Relaxed surfaces of InBiF8 (P-1)

Miller indices refer to the conventional cell with roughly a = 5.4 Å, b = 5.7 Å, c = 20.3 Å, alpha = 85.9°, beta = 89.3°, gamma = 89.7°. A slab's termination, or an adsorbate's site, needn't be the most stable one. Unless it was free, the lattice is the bulk crystal's, which may come from another functional.

A (001) slab (4 Bi, 32 F and 4 In atoms), relaxed in r2SCAN+rVV10:
40
Lattice="5.4577 0 0 0.1104 5.588 0 0 0 35.0409" pbc="T T F"
F 1.369 4.954 7.278
F 4.922 3.524 8.876
Bi 1.227 4.35 9.14
F 2.118 2.6 9.2
F 2.824 5.354 9.695
F 0.023 0.479 9.774
F 4.148 2.018 11.28
F 0.792 4.255 11.265
Bi 5.207 0.511 11.977
F 1.507 1.365 11.99
F 3.745 4.976 12.297
F 0.605 4.957 13.641
F 4.84 1.697 13.726
F 3.05 3.85 15.035
F 2.328 1.084 15.126
In 4.051 2.131 15.6
In 1.381 4.952 15.575
F 0.321 3.222 15.997
F 5.04 0.409 16.208
F 3.373 2.436 17.533
F 2.118 5.107 17.508
F 0.34 1.546 18.833
F 5.171 4.321 19.044
In 1.44 5.412 19.441
In 4.111 2.591 19.466
F 3.052 0.872 19.915
F 2.441 3.693 20.006
F 0.541 0.258 21.315
F 4.886 2.586 21.4
F 1.746 2.567 22.744
F 3.873 0.59 23.051
Bi 0.174 1.445 23.064
F 4.699 3.289 23.776
F 1.343 5.526 23.761
F 5.358 1.477 25.267
F 2.667 2.189 25.346
F 3.373 4.943 25.841
Bi 4.265 3.193 25.901
F 0.569 4.02 26.165
F 4.122 2.589 27.763

A (001) slab (8 Bi, 64 F and 8 In atoms), relaxed in r2SCAN+rVV10 with the first 42 atoms held:
80
Lattice="5.4577 0 0 0.1104 5.588 0 0 0 55.4553" pbc="T T F"
F 2.056 5.087 17.487
F 3.435 2.457 17.554
F 0.343 1.512 18.878
F 5.185 4.276 19.109
In 1.452 5.373 19.44
In 4.123 2.556 19.514
F 3.058 0.834 19.888
F 2.46 3.67 20.022
F 0.573 0.226 21.324
F 4.826 2.495 21.481
F 1.687 2.469 22.802
F 3.881 0.445 23.027
Bi 0.149 1.324 23.096
F 1.331 5.416 23.751
F 4.71 3.116 23.924
F 5.28 1.225 25.286
F 2.642 2 25.358
Bi 4.235 2.891 26.035
F 3.364 4.634 26.133
F 0.522 3.691 26.379
F 1.279 0.818 27.644
F 4.063 2.115 27.811
F 4.931 4.83 29.076
F 2.089 3.887 29.323
Bi 1.107 0.042 29.421
F 2.7 0.933 30.098
F 0.062 1.708 30.17
F 0.743 5.405 31.532
F 4.121 3.106 31.705
Bi 5.194 1.61 32.36
F 1.461 2.488 32.428
F 3.655 0.464 32.653
F 0.517 0.438 33.974
F 4.769 2.707 34.131
F 2.993 4.851 35.433
F 2.284 2.099 35.567
In 1.219 0.377 35.941
In 4.001 3.148 36.015
F 0.267 4.245 36.347
F 4.999 1.421 36.578
F 1.907 0.476 37.901
F 3.396 3.435 37.968
F 1.336 4.978 7.26
F 4.882 3.55 8.85
Bi 1.187 4.371 9.119
F 2.077 2.62 9.176
F 2.786 5.369 9.683
F 5.443 0.502 9.756
F 0.746 4.27 11.241
F 4.112 2.041 11.267
Bi 5.17 0.531 11.958
F 1.472 1.382 11.969
F 3.709 4.997 12.284
F 0.582 4.972 13.613
F 4.804 1.704 13.714
F 3.034 3.856 15.027
F 2.307 1.095 15.133
In 1.355 4.958 15.542
In 4.034 2.139 15.601
F 0.316 3.218 15.961
F 5.015 0.406 16.189
F 0.327 2.527 39.266
F 5.136 5.303 39.494
In 1.308 0.794 39.854
In 4.097 3.563 39.913
F 3.035 1.838 40.322
F 2.418 4.665 40.429
F 0.538 1.229 41.742
F 4.87 3.549 41.842
F 1.743 3.524 43.171
F 3.871 1.551 43.486
Bi 0.172 2.402 43.497
F 1.231 0.892 44.189
F 4.706 4.251 44.215
F 5.357 2.431 45.699
F 2.667 3.152 45.773
F 3.266 0.313 46.279
Bi 4.265 4.15 46.336
F 0.57 4.971 46.605
F 4.117 3.543 48.196
